Relaxed structures from a DFT study of Fe on Si's site in Si (Fd-3m)

They can include metastable forms and reference structures, such as a clean host or a free molecule. Learned potentials proposed many of the starting structures, and made any amorphous part.

A periodic cell (FeSi215, net moment 4 μB), relaxed in HSE06:
216
Lattice="16.3327 0 0 0 0 16.3327 0 -16.3327 0" pbc="T T T"
Si 0.682 -15.651 0.681
Si 11.568 -15.652 0.681
Si 6.134 -15.65 0.687
Si 3.405 -12.925 0.682
Si 8.85 -12.929 0.679
Si 14.292 -12.927 0.68
Si 0.682 -10.203 0.677
Si 6.126 -10.208 0.68
Si 11.571 -10.208 0.679
Si 3.402 -7.486 0.678
Si 8.847 -7.487 0.68
Si 14.291 -7.491 0.677
Si 0.681 -4.767 0.68
Si 6.122 -4.765 0.679
Si 11.567 -4.77 0.682
Si 3.404 -2.042 0.681
Si 8.838 -2.045 0.687
Si 14.29 -2.043 0.681
Si 4.767 -14.287 2.04
Si 10.21 -14.29 2.042
Si 15.653 -14.289 2.04
Si 2.043 -11.562 2.039
Si 7.487 -11.569 2.041
Si 12.932 -11.567 2.042
Si 4.764 -8.846 2.041
Si 10.209 -8.848 2.041
Si 15.653 -8.847 2.042
Si 2.041 -6.128 2.042
Si 7.485 -6.125 2.041
Si 12.929 -6.133 2.039
Si 4.762 -3.404 2.042
Si 10.205 -3.407 2.04
Si 15.652 -3.406 2.04
Si 2.043 -0.68 2.04
Si 7.486 -0.681 2.043
Si 12.929 -0.682 2.04
Si 3.407 -15.65 3.396
Si 8.843 -15.651 3.397
Si 14.291 -15.652 3.397
Si 0.682 -12.925 3.397
Si 6.126 -12.928 3.404
Si 11.571 -12.928 3.402
Si 3.403 -10.204 3.405
Si 8.848 -10.209 3.403
Si 14.292 -10.207 3.405
Si 0.681 -7.487 3.405
Si 6.124 -7.486 3.403
Si 11.569 -7.49 3.405
Si 3.401 -4.766 3.402
Si 8.846 -4.766 3.404
Si 14.29 -4.77 3.397
Si 0.681 -2.043 3.397
Si 6.129 -2.044 3.397
Si 11.566 -2.044 3.396
Si 4.778 -0.675 4.749
Si 10.194 -0.686 4.749
Si 2.047 -14.284 4.753
Si 7.489 -14.289 4.763
Si 12.931 -14.294 4.761
Si 4.764 -11.567 4.765
Si 10.211 -11.569 4.765
Si 15.655 -11.57 4.764
Si 2.04 -8.847 4.769
Si 7.486 -8.847 4.763
Si 12.932 -8.848 4.769
Si 4.761 -6.126 4.765
Si 10.208 -6.128 4.765
Si 15.65 -6.124 4.764
Si 2.042 -3.401 4.761
Si 7.483 -3.405 4.763
Si 12.926 -3.41 4.753
Si 15.653 -0.681 4.755
Si 6.129 -15.65 6.122
Si 11.546 -15.652 6.099
Si 0.688 -15.649 6.106
Si 3.404 -12.929 6.124
Si 8.849 -12.928 6.126
Si 14.295 -12.937 6.123
Si 0.681 -10.211 6.129
Si 6.124 -10.205 6.126
Si 11.573 -10.213 6.129
Si 3.399 -7.481 6.129
Si 8.848 -7.489 6.126
Si 14.292 -7.483 6.13
Si 0.678 -4.757 6.123
Si 6.123 -4.767 6.126
Si 11.569 -4.765 6.124
Si 3.426 -2.042 6.099
Si 8.843 -2.044 6.122
Si 14.284 -2.045 6.106
Si 2.082 -0.663 7.444
Si 12.891 -0.699 7.444
Si 4.771 -14.286 7.483
Si 10.208 -14.295 7.485
Si 15.659 -14.311 7.483
Si 2.038 -11.579 7.491
Si 7.489 -11.565 7.486
Si 12.937 -11.579 7.49
Si 4.759 -8.847 7.487
Si 10.214 -8.847 7.487
Si 15.653 -8.847 7.488
Si 2.036 -6.115 7.49
Si 7.483 -6.129 7.486
Si 12.935 -6.115 7.491
Si 4.764 -3.399 7.485
Si 10.201 -3.408 7.483
Si 15.646 -3.384 7.483
Si 7.486 -0.681 7.484
Si 8.845 -15.653 8.847
Si 14.257 -15.696 8.776
Si 3.414 -15.647 8.844
Si 6.129 -12.925 8.846
Si 11.581 -12.949 8.849
Si 3.399 -10.211 8.848
Si 8.853 -10.209 8.847
Si 14.295 -10.213 8.849
Si 0.678 -7.481 8.849
Si 6.119 -7.485 8.847
Si 11.573 -7.483 8.848
Si 8.843 -4.769 8.846
Si 3.391 -4.745 8.849
Si 0.714 -1.998 8.776
Si 6.127 -2.041 8.847
Si 11.558 -2.048 8.844
Si 0.681 -12.949 8.854
Si 14.291 -4.745 8.854
Si 2.053 -14.3 10.217
Si 7.487 -14.289 10.207
Si 12.95 -14.331 10.209
Si 4.768 -11.565 10.208
Si 10.216 -11.577 10.208
Si 15.655 -11.579 10.207
Si 2.039 -8.846 10.207
Si 7.486 -8.847 10.207
Si 12.934 -8.848 10.207
Si 4.756 -6.117 10.208
Si 10.204 -6.13 10.208
Si 15.65 -6.115 10.207
Si 2.022 -3.364 10.209
Si 7.485 -3.405 10.207
Si 12.92 -3.394 10.217
Si 4.769 -0.679 10.207
Si 10.204 -0.683 10.207
Fe 15.652 -0.681 10.232
Si 0.743 -15.671 11.609
Si 6.128 -15.65 11.57
Si 11.564 -15.66 11.574
Si 14.305 -12.954 11.564
Si 3.412 -12.928 11.568
Si 8.847 -12.928 11.569
Si 0.68 -10.212 11.567
Si 6.125 -10.203 11.569
Si 11.576 -10.215 11.567
Si 3.396 -7.48 11.567
Si 8.847 -7.491 11.569
Si 14.292 -7.482 11.567
Si 6.125 -4.766 11.569
Si 11.56 -4.767 11.568
Si 0.668 -4.74 11.564
Si 3.408 -2.034 11.574
Si 8.844 -2.044 11.57
Si 14.229 -2.023 11.61
Si 4.769 -14.289 12.933
Si 10.206 -14.29 12.929
Si 15.665 -14.312 12.93
Si 2.041 -11.574 12.928
Si 7.487 -11.565 12.929
Si 12.939 -11.584 12.922
Si 10.213 -8.851 12.927
Si 4.759 -8.843 12.927
Si 15.653 -8.847 12.926
Si 2.033 -6.111 12.922
Si 7.485 -6.13 12.929
Si 12.931 -6.12 12.928
Si 4.766 -3.404 12.929
Si 10.203 -3.405 12.933
Si 15.64 -3.382 12.93
Si 7.486 -0.681 12.93
Si 2.081 -0.679 12.971
Si 12.891 -0.682 12.971
Si 8.846 -15.652 14.292
Si 14.29 -15.656 14.295
Si 3.431 -15.648 14.318
Si 0.682 -12.935 14.293
Si 6.128 -12.926 14.291
Si 11.572 -12.933 14.289
Si 3.4 -10.208 14.288
Si 8.85 -10.207 14.291
Si 14.294 -10.214 14.284
Si 0.679 -7.48 14.284
Si 6.122 -7.487 14.291
Si 11.572 -7.486 14.288
Si 3.4 -4.761 14.289
Si 8.844 -4.768 14.291
Si 14.291 -4.76 14.293
Si 0.682 -2.039 14.295
Si 6.126 -2.042 14.292
Si 11.542 -2.046 14.318
Si 4.764 -11.566 15.65
Si 12.932 -8.852 15.646
Si 2.04 -8.843 15.646
Si 4.761 -6.125 15.65
Si 10.208 -6.128 15.65
Si 2.046 -14.29 15.657
Si 7.488 -14.289 15.652
Si 12.932 -14.291 15.654
Si 10.211 -11.57 15.65
Si 15.654 -11.569 15.652
Si 7.486 -8.847 15.651
Si 15.651 -6.125 15.652
Si 2.04 -3.404 15.654
Si 7.484 -3.406 15.652
Si 12.926 -3.405 15.657
Si 4.78 -0.682 15.667
Si 10.192 -0.679 15.668
Si 15.653 -0.681 15.656

A periodic cell (FeSi215, charge +1, net moment 3 μB), relaxed in HSE06:
216
Lattice="16.3327 0 0 0 0 16.3327 0 -16.3327 0" pbc="T T T"
Si 0.679 -15.654 0.68
Si 6.124 -15.651 0.675
Si 11.569 -15.654 0.679
Si 3.404 -12.929 0.675
Si 8.847 -12.932 0.68
Si 14.291 -12.932 0.678
Si 0.682 -10.209 0.675
Si 6.124 -10.208 0.68
Si 11.568 -10.212 0.683
Si 3.401 -7.485 0.68
Si 8.844 -7.488 0.683
Si 14.288 -7.493 0.687
Si 0.678 -4.764 0.679
Si 6.121 -4.765 0.683
Si 11.564 -4.769 0.688
Si 3.401 -2.042 0.678
Si 8.84 -2.045 0.687
Si 14.288 -2.045 0.682
Si 4.767 -14.289 2.035
Si 10.211 -14.292 2.041
Si 15.654 -14.289 2.039
Si 2.044 -11.566 2.035
Si 7.488 -11.569 2.04
Si 12.932 -11.571 2.042
Si 4.764 -8.845 2.04
Si 10.208 -8.848 2.043
Si 15.653 -8.848 2.043
Si 2.041 -6.122 2.041
Si 7.484 -6.125 2.043
Si 12.928 -6.128 2.046
Si 4.762 -3.401 2.042
Si 10.204 -3.404 2.046
Si 15.651 -3.403 2.041
Si 2.043 -0.679 2.039
Si 7.484 -0.68 2.043
Si 12.929 -0.681 2.041
Si 8.852 -15.651 3.404
Si 14.292 -15.651 3.397
Si 3.408 -15.649 3.394
Si 0.683 -12.925 3.394
Si 6.128 -12.929 3.4
Si 11.57 -12.931 3.403
Si 3.404 -10.205 3.4
Si 8.848 -10.208 3.403
Si 14.29 -10.206 3.401
Si 0.682 -7.48 3.403
Si 6.124 -7.485 3.403
Si 11.567 -7.488 3.406
Si 3.401 -4.762 3.403
Si 8.845 -4.765 3.406
Si 14.291 -4.763 3.402
Si 0.681 -2.041 3.397
Si 6.126 -2.042 3.401
Si 11.569 -2.042 3.402
Si 2.052 -14.281 4.749
Si 7.492 -14.289 4.76
Si 12.936 -14.293 4.764
Si 4.768 -11.565 4.759
Si 10.212 -11.569 4.764
Si 15.661 -11.56 4.755
Si 2.044 -8.84 4.76
Si 7.488 -8.845 4.763
Si 12.932 -8.847 4.765
Si 4.764 -6.12 4.764
Si 10.208 -6.125 4.766
Si 15.648 -6.119 4.768
Si 2.039 -3.396 4.764
Si 7.486 -3.401 4.766
Si 12.927 -3.405 4.761
Si 4.772 -0.672 4.755
Si 10.214 -0.684 4.768
Si 15.655 -0.677 4.755
Si 0.69 -15.643 6.101
Si 6.133 -15.649 6.12
Si 11.578 -15.648 6.131
Si 3.408 -12.925 6.119
Si 8.853 -12.929 6.124
Si 14.291 -12.915 6.109
Si 0.683 -10.199 6.12
Si 6.128 -10.205 6.123
Si 11.57 -10.208 6.126
Si 3.404 -7.48 6.124
Si 8.847 -7.485 6.127
Si 14.291 -7.484 6.127
Si 0.685 -4.755 6.131
Si 6.125 -4.762 6.126
Si 11.57 -4.763 6.127
Si 3.417 -2.042 6.11
Si 8.849 -2.042 6.127
Si 14.293 -2.039 6.113
Si 4.778 -14.281 7.475
Si 10.212 -14.295 7.49
Si 15.682 -14.264 7.459
Si 2.052 -11.554 7.475
Si 7.492 -11.566 7.483
Si 12.936 -11.569 7.488
Si 4.767 -8.84 7.483
Si 10.211 -8.846 7.487
Si 15.654 -8.844 7.484
Si 2.038 -6.121 7.49
Si 7.487 -6.122 7.487
Si 12.93 -6.124 7.487
Si 4.764 -3.396 7.488
Si 10.209 -3.403 7.487
Si 15.63 -3.392 7.497
Si 2.067 -0.65 7.46
Si 7.489 -0.679 7.484
Si 12.942 -0.702 7.497
Si 8.847 -15.654 8.848
Si 3.427 -15.643 8.838
Si 14.304 -15.599 8.795
Si 0.69 -12.905 8.838
Si 6.133 -12.925 8.844
Si 11.578 -12.936 8.842
Si 3.408 -10.199 8.844
Si 8.852 -10.209 8.846
Si 14.292 -10.202 8.846
Si 0.679 -7.485 8.848
Si 6.124 -7.48 8.846
Si 11.569 -7.485 8.849
Si 3.397 -4.755 8.842
Si 8.848 -4.764 8.849
Si 0.732 -2.031 8.795
Si 6.13 -2.041 8.846
Si 14.285 -4.765 8.86
Si 11.568 -2.048 8.86
Si 2.068 -14.264 10.178
Si 7.489 -14.289 10.206
Si 12.941 -14.302 10.229
Si 4.772 -11.56 10.199
Si 10.214 -11.574 10.212
Si 15.655 -11.561 10.205
Si 2.043 -8.844 10.206
Si 7.484 -8.848 10.207
Si 12.929 -8.846 10.209
Si 4.759 -6.119 10.212
Si 10.197 -6.136 10.209
Si 15.65 -6.128 10.21
Si 2.03 -3.392 10.23
Si 7.487 -3.403 10.209
Si 12.906 -3.427 10.221
Si 4.772 -0.677 10.205
Si 10.205 -0.683 10.21
Fe 15.618 -0.714 10.242
Si 6.13 -15.651 11.568
Si 11.569 -15.666 11.575
Si 0.732 -15.599 11.556
Si 3.418 -12.915 11.569
Si 8.849 -12.932 11.569
Si 14.294 -12.918 11.567
Si 0.681 -10.202 11.568
Si 6.127 -10.206 11.57
Si 11.569 -10.207 11.569
Si 3.401 -7.484 11.569
Si 8.84 -7.493 11.572
Si 14.288 -7.487 11.572
Si 0.667 -4.765 11.575
Si 6.126 -4.763 11.569
Si 11.549 -4.784 11.58
Si 14.245 -2.09 11.616
Si 3.414 -2.039 11.567
Si 8.846 -2.045 11.572
Si 4.764 -14.293 12.924
Si 10.209 -14.293 12.93
Si 15.631 -14.302 12.919
Si 2.04 -11.569 12.924
Si 7.486 -11.571 12.928
Si 12.927 -11.566 12.933
Si 10.204 -8.851 12.932
Si 4.762 -8.847 12.928
Si 15.651 -8.846 12.931
Si 2.04 -6.124 12.931
Si 7.482 -6.128 12.932
Si 12.924 -6.133 12.936
Si 4.767 -3.405 12.933
Si 10.2 -3.409 12.936
Si 2.03 -0.702 12.919
Si 7.487 -0.681 12.931
Si 15.639 -3.427 12.955
Si 12.907 -0.694 12.953
Si 8.848 -15.655 14.291
Si 14.285 -15.666 14.292
Si 3.396 -15.648 14.282
Si 0.685 -12.936 14.283
Si 6.125 -12.931 14.29
Si 11.57 -12.933 14.29
Si 3.402 -10.208 14.29
Si 8.845 -10.212 14.293
Si 14.291 -10.207 14.291
Si 0.678 -7.485 14.292
Si 6.121 -7.488 14.293
Si 11.564 -7.493 14.296
Si 3.4 -4.763 14.29
Si 8.84 -4.769 14.296
Si 14.28 -4.784 14.312
Si 11.549 -2.053 14.311
Si 0.667 -2.048 14.292
Si 6.126 -2.042 14.291
Si 2.038 -14.295 15.648
Si 7.487 -14.292 15.649
Si 4.764 -11.569 15.648
Si 15.648 -11.574 15.646
Si 2.041 -8.846 15.649
Si 4.759 -0.684 15.646
Si 12.93 -14.293 15.651
Si 10.208 -11.572 15.652
Si 12.928 -8.851 15.656
Si 7.485 -8.848 15.652
Si 4.761 -6.125 15.652
Si 10.205 -6.128 15.655
Si 15.651 -6.136 15.663
Si 2.04 -3.403 15.651
Si 7.482 -3.404 15.656
Si 12.924 -3.409 15.66
Si 10.197 -0.682 15.663
Si 15.65 -0.683 15.656

A periodic cell (FeSi215, charge -1, net moment 5 μB), relaxed in HSE06:
216
Lattice="16.3327 0 0 0 0 16.3327 0 -16.3327 0" pbc="T T T"
Si 0.68 -15.653 0.678
Si 6.128 -15.652 0.684
Si 11.569 -15.652 0.68
Si 3.402 -12.931 0.68
Si 8.848 -12.93 0.68
Si 14.291 -12.931 0.68
Si 0.681 -10.204 0.684
Si 6.124 -10.208 0.68
Si 11.569 -10.209 0.68
Si 3.402 -7.485 0.68
Si 8.847 -7.486 0.68
Si 14.291 -7.49 0.684
Si 0.681 -4.763 0.68
Si 6.124 -4.764 0.68
Si 11.57 -4.763 0.68
Si 3.402 -2.042 0.68
Si 8.843 -2.042 0.684
Si 14.292 -2.041 0.678
Si 4.763 -14.291 2.042
Si 10.209 -14.291 2.041
Si 15.652 -14.292 2.042
Si 2.042 -11.57 2.042
Si 7.486 -11.57 2.042
Si 12.93 -11.57 2.041
Si 4.763 -8.847 2.042
Si 10.208 -8.847 2.042
Si 15.652 -8.847 2.042
Si 2.042 -6.124 2.041
Si 7.486 -6.124 2.042
Si 12.93 -6.124 2.042
Si 4.763 -3.403 2.041
Si 10.209 -3.403 2.042
Si 15.652 -3.402 2.042
Si 2.041 -0.681 2.042
Si 7.486 -0.681 2.042
Si 12.931 -0.681 2.042
Si 3.402 -15.652 3.404
Si 8.843 -15.652 3.399
Si 14.292 -15.653 3.405
Si 0.681 -12.931 3.404
Si 6.124 -12.93 3.404
Si 11.57 -12.931 3.403
Si 3.402 -10.209 3.404
Si 8.847 -10.208 3.403
Si 14.291 -10.204 3.399
Si 0.681 -7.49 3.399
Si 6.124 -7.486 3.403
Si 11.569 -7.485 3.404
Si 3.402 -4.763 3.403
Si 8.848 -4.764 3.404
Si 14.291 -4.763 3.404
Si 0.68 -2.041 3.405
Si 6.128 -2.042 3.399
Si 11.569 -2.042 3.404
Si 2.037 -14.296 4.768
Si 7.485 -14.291 4.764
Si 12.93 -14.291 4.766
Si 4.762 -11.571 4.766
Si 10.208 -11.57 4.764
Si 15.651 -11.562 4.756
Si 2.042 -8.847 4.764
Si 7.486 -8.847 4.764
Si 12.93 -8.847 4.764
Si 4.763 -6.124 4.764
Si 10.21 -6.123 4.766
Si 15.653 -6.132 4.756
Si 2.042 -3.403 4.766
Si 7.486 -3.403 4.764
Si 12.934 -3.398 4.768
Si 4.771 -0.682 4.756
Si 10.2 -0.68 4.756
Si 15.652 -0.681 4.769
Si 0.679 -15.654 6.135
Si 6.124 -15.652 6.125
Si 11.56 -15.658 6.115
Si 3.4 -12.932 6.127
Si 8.847 -12.931 6.126
Si 14.297 -12.921 6.116
Si 0.681 -10.209 6.125
Si 6.124 -10.209 6.125
Si 11.57 -10.209 6.126
Si 3.402 -7.485 6.126
Si 8.848 -7.485 6.125
Si 14.291 -7.485 6.125
Si 0.675 -4.773 6.115
Si 6.124 -4.763 6.126
Si 11.571 -4.761 6.127
Si 3.412 -2.036 6.116
Si 8.848 -2.042 6.125
Si 14.293 -2.04 6.135
Si 4.759 -14.296 7.49
Si 10.21 -14.291 7.486
Si 15.637 -14.286 7.481
Si 2.037 -11.574 7.49
Si 7.485 -11.57 7.486
Si 12.93 -11.571 7.486
Si 4.763 -8.847 7.486
Si 10.209 -8.847 7.486
Si 15.652 -8.847 7.487
Si 2.042 -6.123 7.486
Si 7.486 -6.124 7.486
Si 12.934 -6.12 7.49
Si 4.761 -3.403 7.486
Si 10.212 -3.398 7.49
Si 15.667 -3.408 7.48
Si 2.047 -0.696 7.481
Si 7.486 -0.681 7.487
Si 12.925 -0.666 7.48
Si 3.392 -15.654 8.849
Si 8.849 -15.653 8.848
Si 14.271 -15.632 8.827
Si 0.679 -12.94 8.849
Si 6.124 -12.931 8.847
Si 3.402 -10.209 8.847
Si 8.843 -10.204 8.847
Si 14.292 -10.21 8.848
Si 0.68 -7.484 8.848
Si 6.128 -7.49 8.847
Si 11.569 -7.485 8.847
Si 8.848 -4.763 8.847
Si 14.293 -4.754 8.849
Si 0.7 -2.062 8.827
Si 6.123 -2.041 8.848
Si 11.579 -2.04 8.849
Si 11.56 -12.921 8.852
Si 3.412 -4.773 8.852
Si 2.047 -14.286 10.223
Si 7.486 -14.292 10.208
Si 12.925 -14.286 10.193
Si 4.771 -11.562 10.209
Si 10.2 -11.562 10.207
Si 15.652 -11.574 10.208
Si 2.041 -8.847 10.208
Si 7.486 -8.847 10.208
Si 12.931 -8.847 10.208
Si 4.771 -6.132 10.207
Si 10.2 -6.132 10.209
Si 15.652 -6.12 10.208
Si 2.047 -3.408 10.193
Si 7.486 -3.402 10.208
Si 12.925 -3.408 10.223
Si 4.758 -0.681 10.208
Si 10.213 -0.681 10.208
Fe 15.652 -0.68 10.208
Si 6.123 -15.653 11.568
Si 11.579 -15.654 11.567
Si 0.7 -15.632 11.589
Si 3.412 -12.921 11.564
Si 8.848 -12.931 11.569
Si 14.293 -12.94 11.567
Si 0.68 -10.21 11.568
Si 6.128 -10.204 11.569
Si 11.569 -10.209 11.569
Si 3.402 -7.485 11.569
Si 8.843 -7.49 11.569
Si 14.292 -7.484 11.568
Si 0.679 -4.753 11.567
Si 6.124 -4.763 11.569
Si 11.56 -4.773 11.564
Si 14.271 -2.061 11.589
Si 3.392 -2.04 11.567
Si 8.849 -2.041 11.568
Si 4.761 -14.291 12.93
Si 10.212 -14.296 12.926
Si 15.667 -14.286 12.936
Si 2.042 -11.571 12.93
Si 7.486 -11.57 12.93
Si 12.934 -11.573 12.926
Si 4.763 -8.847 12.93
Si 10.209 -8.847 12.93
Si 15.652 -8.847 12.929
Si 2.037 -6.12 12.926
Si 7.485 -6.124 12.93
Si 12.93 -6.123 12.93
Si 4.759 -3.398 12.926
Si 10.21 -3.403 12.93
Si 15.637 -3.408 12.935
Si 2.047 -0.666 12.936
Si 7.486 -0.681 12.929
Si 12.925 -0.696 12.935
Si 3.412 -15.658 14.301
Si 8.848 -15.652 14.291
Si 14.293 -15.654 14.281
Si 0.675 -12.921 14.301
Si 6.124 -12.931 14.29
Si 11.571 -12.932 14.289
Si 3.402 -10.209 14.29
Si 8.848 -10.209 14.291
Si 14.291 -10.209 14.291
Si 0.681 -7.485 14.291
Si 6.124 -7.485 14.291
Si 11.57 -7.485 14.29
Si 3.4 -4.761 14.289
Si 8.847 -4.763 14.29
Si 14.297 -4.773 14.3
Si 0.679 -2.04 14.281
Si 6.124 -2.042 14.291
Si 11.56 -2.036 14.3
Si 12.934 -14.296 15.648
Si 2.037 -3.398 15.648
Si 15.652 -0.681 15.647
Si 2.042 -14.291 15.65
Si 7.486 -14.291 15.652
Si 4.763 -11.57 15.652
Si 10.21 -11.571 15.65
Si 15.653 -11.562 15.66
Si 2.042 -8.847 15.652
Si 7.486 -8.847 15.652
Si 12.93 -8.847 15.652
Si 4.762 -6.123 15.65
Si 10.208 -6.124 15.652
Si 15.651 -6.132 15.66
Si 7.485 -3.403 15.652
Si 12.93 -3.403 15.65
Si 4.771 -0.68 15.66
Si 10.2 -0.682 15.66

A periodic cell (FeSi215, charge +1, net moment 3 μB), relaxed in HSE06:
216
Lattice="16.3327 0 0 0 0 16.3327 0 -16.3327 0" pbc="T T T"
Si 11.562 -15.65 0.687
Si 0.683 -15.65 0.688
Si 6.131 -15.649 0.68
Si 3.408 -12.925 0.683
Si 8.845 -12.928 0.677
Si 14.289 -12.923 0.687
Si 0.683 -10.202 0.68
Si 6.125 -10.208 0.68
Si 11.568 -10.206 0.677
Si 3.404 -7.488 0.677
Si 8.847 -7.486 0.68
Si 14.289 -7.492 0.68
Si 0.683 -4.771 0.687
Si 6.127 -4.765 0.677
Si 11.564 -4.769 0.683
Si 3.41 -2.043 0.687
Si 8.841 -2.044 0.68
Si 14.289 -2.044 0.688
Si 4.771 -14.288 2.038
Si 10.202 -14.288 2.044
Si 15.652 -14.286 2.041
Si 2.045 -11.562 2.038
Si 7.486 -11.569 2.041
Si 12.927 -11.562 2.044
Si 4.764 -8.847 2.041
Si 10.208 -8.847 2.041
Si 15.652 -8.847 2.041
Si 2.045 -6.131 2.044
Si 7.486 -6.125 2.041
Si 12.927 -6.131 2.039
Si 4.771 -3.405 2.044
Si 10.201 -3.405 2.039
Si 15.652 -3.407 2.041
Si 2.047 -0.68 2.041
Si 7.486 -0.68 2.041
Si 12.925 -0.68 2.041
Si 3.41 -15.65 3.395
Si 8.841 -15.649 3.402
Si 14.289 -15.65 3.394
Si 0.683 -12.923 3.395
Si 6.127 -12.928 3.405
Si 11.564 -12.925 3.399
Si 3.405 -10.206 3.405
Si 8.847 -10.208 3.402
Si 14.289 -10.202 3.402
Si 0.683 -7.492 3.402
Si 6.125 -7.486 3.402
Si 11.568 -7.488 3.405
Si 3.408 -4.769 3.399
Si 8.845 -4.765 3.405
Si 14.289 -4.771 3.395
Si 0.683 -2.044 3.394
Si 6.131 -2.044 3.402
Si 11.562 -2.043 3.395
Si 2.052 -14.281 4.746
Si 12.921 -3.412 4.746
Si 15.652 -0.68 4.747
Si 7.485 -14.29 4.768
Si 12.929 -14.29 4.754
Si 4.765 -11.567 4.765
Si 10.207 -11.568 4.766
Si 15.658 -11.561 4.755
Si 2.043 -8.848 4.768
Si 7.486 -8.847 4.764
Si 12.929 -8.846 4.768
Si 4.765 -6.126 4.766
Si 10.207 -6.126 4.765
Si 15.647 -6.133 4.755
Si 2.043 -3.404 4.754
Si 7.487 -3.403 4.768
Si 4.772 -0.675 4.755
Si 10.2 -0.686 4.755
Si 6.124 -15.652 6.128
Si 0.687 -15.646 6.091
Si 11.558 -15.646 6.104
Si 3.403 -12.93 6.124
Si 8.848 -12.929 6.128
Si 14.285 -12.918 6.104
Si 0.681 -10.209 6.128
Si 6.126 -10.207 6.126
Si 11.568 -10.209 6.128
Si 3.404 -7.485 6.128
Si 8.846 -7.487 6.126
Si 14.292 -7.485 6.128
Si 0.687 -4.775 6.104
Si 6.124 -4.765 6.128
Si 11.569 -4.764 6.124
Si 3.415 -2.047 6.103
Si 8.848 -2.041 6.128
Si 14.285 -2.048 6.092
Si 15.671 -14.276 7.448
Si 15.634 -3.417 7.448
Si 2.057 -0.662 7.447
Si 12.916 -0.699 7.449
Si 4.761 -14.29 7.487
Si 10.211 -14.296 7.487
Si 2.043 -11.572 7.487
Si 7.485 -11.569 7.488
Si 12.935 -11.572 7.486
Si 4.764 -8.847 7.488
Si 10.208 -8.846 7.488
Si 15.652 -8.847 7.487
Si 2.037 -6.122 7.486
Si 7.487 -6.125 7.488
Si 12.93 -6.121 7.487
Si 4.761 -3.398 7.486
Si 10.211 -3.403 7.487
Si 7.486 -0.68 7.487
Si 3.4 -15.658 8.847
Si 8.847 -15.653 8.847
Si 14.291 -15.65 8.751
Si 0.674 -12.932 8.847
Si 6.123 -12.932 8.848
Si 11.587 -12.948 8.843
Si 3.401 -10.21 8.848
Si 8.852 -10.212 8.847
Si 14.292 -10.207 8.847
Si 0.68 -7.486 8.847
Si 6.121 -7.481 8.847
Si 11.571 -7.484 8.848
Si 8.849 -4.762 8.848
Si 14.298 -4.76 8.847
Si 3.385 -4.746 8.843
Si 0.682 -2.042 8.751
Si 6.125 -2.041 8.847
Si 11.572 -2.035 8.847
Si 2.009 -14.324 10.2
Si 7.486 -14.291 10.207
Si 12.963 -14.324 10.214
Si 4.753 -11.579 10.206
Si 10.219 -11.579 10.208
Si 15.652 -11.568 10.207
Si 2.042 -8.847 10.207
Si 7.486 -8.847 10.207
Si 12.93 -8.847 10.207
Si 4.753 -6.114 10.208
Si 10.219 -6.114 10.207
Si 15.652 -6.125 10.207
Si 2.009 -3.37 10.214
Si 7.486 -3.402 10.207
Si 12.963 -3.369 10.202
Si 4.764 -0.68 10.207
Si 10.208 -0.68 10.208
Fe 15.652 -0.681 10.208
Si 6.125 -15.653 11.568
Si 11.572 -15.659 11.568
Si 3.385 -12.947 11.572
Si 8.849 -12.932 11.567
Si 14.297 -12.933 11.568
Si 0.68 -10.207 11.568
Si 6.12 -10.212 11.568
Si 11.571 -10.21 11.567
Si 3.401 -7.484 11.567
Si 8.851 -7.481 11.568
Si 14.292 -7.486 11.568
Si 0.674 -4.76 11.568
Si 6.123 -4.762 11.567
Si 11.587 -4.746 11.572
Si 3.4 -2.035 11.568
Si 8.847 -2.041 11.568
Si 0.682 -15.65 11.663
Si 14.291 -2.042 11.664
Si 4.761 -14.296 12.928
Si 10.211 -14.29 12.928
Si 2.037 -11.572 12.928
Si 7.487 -11.569 12.927
Si 12.929 -11.572 12.928
Si 4.764 -8.846 12.927
Si 10.208 -8.847 12.927
Si 15.652 -8.847 12.928
Si 2.042 -6.121 12.928
Si 7.485 -6.125 12.927
Si 12.935 -6.122 12.929
Si 4.761 -3.403 12.928
Si 10.211 -3.398 12.929
Si 7.486 -0.68 12.928
Si 15.633 -14.276 12.967
Si 15.67 -3.418 12.967
Si 2.056 -0.7 12.966
Si 12.915 -0.663 12.967
Si 8.848 -15.652 14.287
Si 3.414 -15.646 14.311
Si 14.285 -15.646 14.323
Si 0.687 -12.918 14.311
Si 6.124 -12.929 14.287
Si 11.569 -12.93 14.291
Si 3.404 -10.209 14.287
Si 8.846 -10.207 14.289
Si 14.291 -10.209 14.287
Si 0.68 -7.485 14.287
Si 6.126 -7.487 14.289
Si 11.568 -7.485 14.287
Si 3.403 -4.764 14.291
Si 8.848 -4.765 14.287
Si 14.285 -4.776 14.311
Si 0.687 -2.048 14.323
Si 6.124 -2.041 14.287
Si 11.557 -2.048 14.311
Si 7.487 -14.29 15.647
Si 4.765 -11.568 15.649
Si 2.043 -8.846 15.647
Si 12.929 -8.848 15.647
Si 10.207 -6.126 15.649
Si 7.485 -3.403 15.647
Si 2.043 -14.29 15.661
Si 12.92 -14.281 15.669
Si 10.207 -11.567 15.65
Si 15.647 -11.561 15.66
Si 7.486 -8.847 15.651
Si 4.765 -6.126 15.65
Si 15.657 -6.133 15.66
Si 2.051 -3.412 15.669
Si 12.929 -3.404 15.661
Si 4.772 -0.686 15.66
Si 10.2 -0.675 15.66
Si 15.652 -0.68 15.668
